Relaxed surfaces of CdMg2Li6Si3Te12 (I-4)

Miller indices refer to the conventional cell with roughly a = 6.4 Å, c = 35.8 Å. A slab's termination, or an adsorbate's site, needn't be the most stable one. Unless it was free, the lattice is the bulk crystal's, which may come from another functional.

A (103) slab (2 Cd, 12 Li, 4 Mg, 6 Si and 24 Te atoms), relaxed in r2SCAN with the first 18 atoms held:
48
Lattice="6.4392 0 0 -3.2196 20.3634 0 0 0 24.9011" pbc="T T F"
Te 4.942 6.611 10.62
Te 1.702 13.445 10.633
Te -1.492 20.2 10.633
Mg 0 4.41 11.453
Cd 3.22 11.201 11.454
Mg 0 17.991 11.456
Te 4.668 2.334 12.03
Te 1.432 9.085 12.038
Te -1.777 15.923 12.042
Li 0 0.256 12.872
Li 3.22 7.02 12.859
Li 0 13.855 12.884
Te 1.498 4.926 13.749
Te -1.702 11.749 13.78
Te 1.492 18.519 13.752
Li 3.22 2.872 14.281
Li 0 9.674 14.289
Li 3.22 16.475 14.296
Te 4.331 1.133 7.844
Te 1.133 7.926 7.845
Te -2.121 14.707 7.851
Li -0.198 2.91 8.014
Li -0.169 16.441 7.996
Li 2.753 9.915 8.341
Li 2.963 6.245 8.876
Li 2.93 19.827 8.932
Li -0.33 13.038 8.964
Te 1.845 3.805 9.407
Te -1.351 10.566 9.364
Te 1.837 17.385 9.408
Si 3.252 1.758 10.021
Si 0.03 8.517 10.009
Si 3.252 15.348 10.029
Te 5.028 7.439 14.935
Te 1.781 0.664 14.973
Te 1.788 14.258 14.978
Si -0.032 5.43 15.739
Si 3.19 12.255 15.758
Si -0.026 19.031 15.752
Te 4.842 3.579 16.368
Te 1.605 10.413 16.38
Te -1.584 17.167 16.368
Cd 2.805 7.905 16.536
Mg 6.054 1.122 16.59
Mg -0.381 14.71 16.595
Te 1.291 5.959 17.751
Te -1.911 12.788 17.755
Te 1.294 19.578 17.758

A (100) slab (4 Cd, 24 Li, 8 Mg, 12 Si and 48 Te atoms), relaxed in r2SCAN:
96
Lattice="6.4392 0 0 0 35.854 0 0 0 27.0732" pbc="T T F"
Te 4.379 7.032 7.091
Te 4.341 18.959 7.118
Te 4.453 31.018 7.058
Te 1.822 10.101 7.321
Te 1.811 22.068 7.29
Te 1.905 34.053 7.304
Li 0.043 8.171 8.231
Li 0.026 20.137 8.174
Li 0.101 32.166 8.219
Li 3.342 29.082 8.636
Li 3.264 5.119 8.699
Si 3.256 8.542 8.686
Li 3.177 17.08 8.739
Si 3.226 20.51 8.683
Si 3.316 32.486 8.681
Mg 0.374 23.362 9.22
Mg 0.385 11.389 9.255
Cd 0.44 35.315 9.3
Te 1.746 7.056 10.132
Te 1.702 19.052 10.132
Te 1.788 30.973 10.085
Te 4.734 9.926 10.298
Te 1.608 13.588 10.312
Te 4.714 21.919 10.265
Te 1.586 25.576 10.266
Te 1.614 1.713 10.364
Te 4.747 33.844 10.352
Te 5.322 16.449 10.489
Te 5.275 4.568 10.593
Te 5.312 28.488 10.554
Li 3.177 23.769 11.709
Li 3.172 11.752 11.764
Li 3.181 35.703 11.777
Si 0.037 14.754 11.922
Si 0.054 26.748 11.909
Si 0.032 2.866 11.982
Li 6.407 8.385 12.012
Li 6.41 20.412 11.975
Li 6.436 32.252 11.993
Mg 3.232 5.658 12.122
Cd 3.257 17.522 12.079
Mg 3.245 29.54 12.078
Te 4.973 1.294 13.244
Te 4.99 13.189 13.209
Te 5.001 25.173 13.18
Te 1.74 22.066 13.428
Te 1.712 10.066 13.483
Te 1.75 33.932 13.454
Te 1.48 4.139 13.645
Te 1.469 16.005 13.619
Te 1.508 27.993 13.59
Te 4.686 19.221 13.829
Te 4.658 7.247 13.893
Te 4.669 31.116 13.864
Mg 6.413 11.613 14.995
Mg 6.427 23.585 14.951
Cd 6.402 35.449 14.994
Li 3.249 2.485 15.098
Li 3.223 14.325 15.08
Si 3.188 20.793 15.091
Li 3.252 26.312 15.061
Si 3.166 8.821 15.164
Si 3.182 32.681 15.151
Li 0.038 17.776 15.296
Li 0.047 29.679 15.309
Li 0.043 5.842 15.364
Te 4.347 10.561 16.519
Te 4.384 22.495 16.48
Te 4.337 34.376 16.584
Te 4.912 15.917 16.721
Te 1.605 19.64 16.709
Te 4.945 3.992 16.808
Te 1.634 7.649 16.808
Te 4.925 27.853 16.775
Te 1.611 31.515 16.761
Te 1.517 1.125 16.941
Te 1.474 24.983 16.941
Te 1.432 13.046 16.988
Cd 2.779 17.388 17.773
Mg 2.835 29.316 17.818
Mg 2.846 5.435 17.853
Li 0.042 35.007 18.335
Si 6.433 2.583 18.391
Li 6.316 11.155 18.437
Si 6.343 14.559 18.392
Li 6.395 23.046 18.374
Si 6.402 26.469 18.387
Li 3.177 26.098 18.842
Li 3.194 2.21 18.899
Li 3.119 14.239 18.854
Te 1.408 4.141 19.783
Te 1.315 16.126 19.769
Te 1.397 28.028 19.752
Te 5.318 1.032 19.955
Te 5.205 13.091 20.015
Te 5.28 24.959 19.982

A (103) slab (2 Cd, 12 Li, 4 Mg, 6 Si and 24 Te atoms), relaxed in r2SCAN with the first 15 atoms held:
48
Lattice="6.4392 0 0 -3.2196 20.3634 0 0 0 25.7047" pbc="T T F"
Mg 3.22 3.736 11.43
Mg 0 10.519 11.427
Cd 3.22 17.309 11.429
Te 1.443 1.668 12.017
Te 4.668 8.443 12.004
Te 1.432 15.194 12.012
Li 0 6.364 12.846
Li 3.22 13.128 12.833
Li 0 19.963 12.859
Te 4.712 4.264 13.727
Te 1.498 11.034 13.723
Te -1.702 17.857 13.754
Li 0 2.22 14.27
Li 3.22 8.981 14.256
Li 0 15.782 14.263
Te 1.172 0.444 7.926
Li 3.101 2.262 7.945
Te 4.307 7.215 7.904
Te 1.246 14.115 7.938
Li -0.259 18.879 8.841
Li -0.141 5.785 8.875
Li 2.996 12.265 8.869
Te -1.526 16.568 9.341
Te 5.111 3.216 9.433
Te 1.721 9.847 9.397
Si 3.197 7.904 9.947
Si 0.008 14.65 9.929
Si -0.015 1.1 9.998
Te 1.658 19.584 10.69
Te 1.726 5.952 10.793
Te -1.498 12.733 10.763
Te 5.064 0.087 15.114
Te 1.781 6.763 15.061
Te -1.469 13.519 15.087
Si 3.146 4.726 15.656
Si 0.036 11.541 15.747
Si 3.239 18.346 15.755
Li 3.167 11.471 15.874
Mg 2.629 0.083 16.252
Te 1.725 2.738 16.371
Te 1.481 16.674 16.447
Mg -0.471 7.043 16.507
Te -1.459 9.622 16.5
Cd 2.756 14.293 16.661
Li 5.419 2.699 16.878
Te 4.45 5.162 17.768
Te 1.367 12.122 17.79
Te -1.987 18.854 17.859

A (105) slab (3 Cd, 18 Li, 6 Mg, 9 Si and 36 Te atoms), relaxed in r2SCAN with the first 27 atoms held:
72
Lattice="6.4392 0 0 -3.2196 24.094 0 0 0 28.4238" pbc="T T F"
Mg 3.22 20.077 11.58
Te 1.448 17.924 11.652
Li 3.22 15.706 11.981
Te 1.492 13.458 12.343
Li 3.22 11.343 12.391
Te 1.777 9.035 12.633
Si 3.22 6.97 12.791
Te 1.702 4.957 12.908
Te 1.432 0.389 13.248
Cd 3.22 2.583 13.179
Li 0 22.283 13.56
Te -1.722 20.038 13.933
Li 0 17.917 13.967
Te -1.448 15.616 14.222
Si 0 13.554 14.377
Te -1.492 11.522 14.498
Mg 0 9.183 14.778
Te 4.662 7.034 14.861
Li 0 4.826 15.193
Li 0 0.432 15.574
Te 4.737 2.569 15.568
Te 1.787 22.209 15.781
Si 3.22 20.139 15.962
Te 1.722 18.11 16.08
Te 1.448 13.622 16.443
Mg 3.22 15.775 16.371
Li 3.22 11.403 16.772
Te 1.139 17.677 7.34
Te 1.702 13.234 7.805
Li 2.916 15.722 7.94
Li 3.019 19.463 7.858
Te 1.729 9.141 8.002
Te 1.198 4.653 8.072
Si 2.778 11.2 8.64
Te 1.139 0.236 8.928
Cd 2.798 6.522 8.989
Li 2.662 2.558 9.111
Te -1.362 19.995 9.451
Li -0.216 22.557 9.546
Si 0.024 17.867 9.565
Te -1.554 15.876 9.747
Mg -0.037 13.603 10.022
Te 4.767 11.28 10.059
Li 0.048 8.96 10.407
Li 0.174 4.59 10.576
Te 4.81 6.815 10.826
Te 4.961 2.405 10.963
Si 0.007 0.353 11.13
Te 1.73 22.387 11.332
Te 1.489 9.159 17.135
Li 3.258 7.079 17.263
Te 1.808 4.752 17.351
Si 3.181 2.61 17.588
Te 1.721 0.579 17.679
Te -1.745 20.259 17.992
Cd 0.263 22.414 18.212
Li 0 18.171 18.338
Te -1.717 15.746 18.744
Te -1.41 11.313 18.883
Li 0.019 13.59 18.872
Mg -0.37 4.819 18.989
Si -0.003 9.18 19.201
Te 4.869 7.246 19.46
Li 6.013 0.302 19.686
Te 4.474 2.733 19.733
Li 2.901 20.37 20.035
Si 2.72 15.861 20.179
Mg 2.858 11.317 20.498
Te 1.327 22.355 20.689
Te 1.627 17.893 20.756
Te 1.731 13.823 21.104
Te 1.267 9.313 21.32

A (101) slab (2 Cd, 12 Li, 4 Mg, 6 Si and 24 Te atoms), relaxed in r2SCAN with the first 21 atoms held:
48
Lattice="6.4392 0 0 -3.2196 18.2138 0 0 0 28.3221" pbc="T T F"
Cd 0 0 11.488
Te 1.771 10.494 11.857
Li 3.22 2.967 12.021
Te -1.498 13.593 12.124
Li 0 5.897 12.547
Te 1.432 16.385 12.701
Si 3.22 8.822 13.073
Te 1.517 1.245 13.528
Mg 0 11.76 13.6
Te 4.996 4.062 13.967
Li 3.22 14.677 14.124
Te 1.727 7.158 14.245
Li 0 17.645 14.657
Te 4.668 9.967 14.794
Si 0 2.388 15.188
Te 1.498 12.965 15.622
Mg 3.22 5.316 15.714
Te -1.432 15.783 16.052
Li 0 8.253 16.242
Te 4.922 0.739 16.347
Li 3.22 11.179 16.767
Te 1.518 2.503 7.185
Te 5.378 5.573 7.823
Li 3.089 0.624 8.473
Mg 3.308 4.053 8.563
Si 0.14 3.695 8.912
Te 1.245 14.18 9.072
Te -1.516 16.9 9.716
Te 4.96 1.998 10.009
Li 2.976 12.715 10.48
Te 1.622 4.831 10.64
Li 0.524 8.306 10.629
Si 0.016 15.249 10.856
Te 4.443 7.515 11.336
Te 1.28 3.638 17.021
Si -0.127 13.981 17.284
Cd 2.744 16.51 17.409
Te 4.556 6.799 17.804
Li 3.227 2.085 17.909
Te 1.678 9.452 18.246
Te -1.523 12.344 18.631
Li 0.015 5.284 18.9
Mg -0.876 9.583 19.102
Li 2.097 12.319 19.214
Te 1.179 15.063 19.156
Si 2.95 7.661 19.682
Te 1.79 5.822 20.74
Te 4.214 9.02 21.326
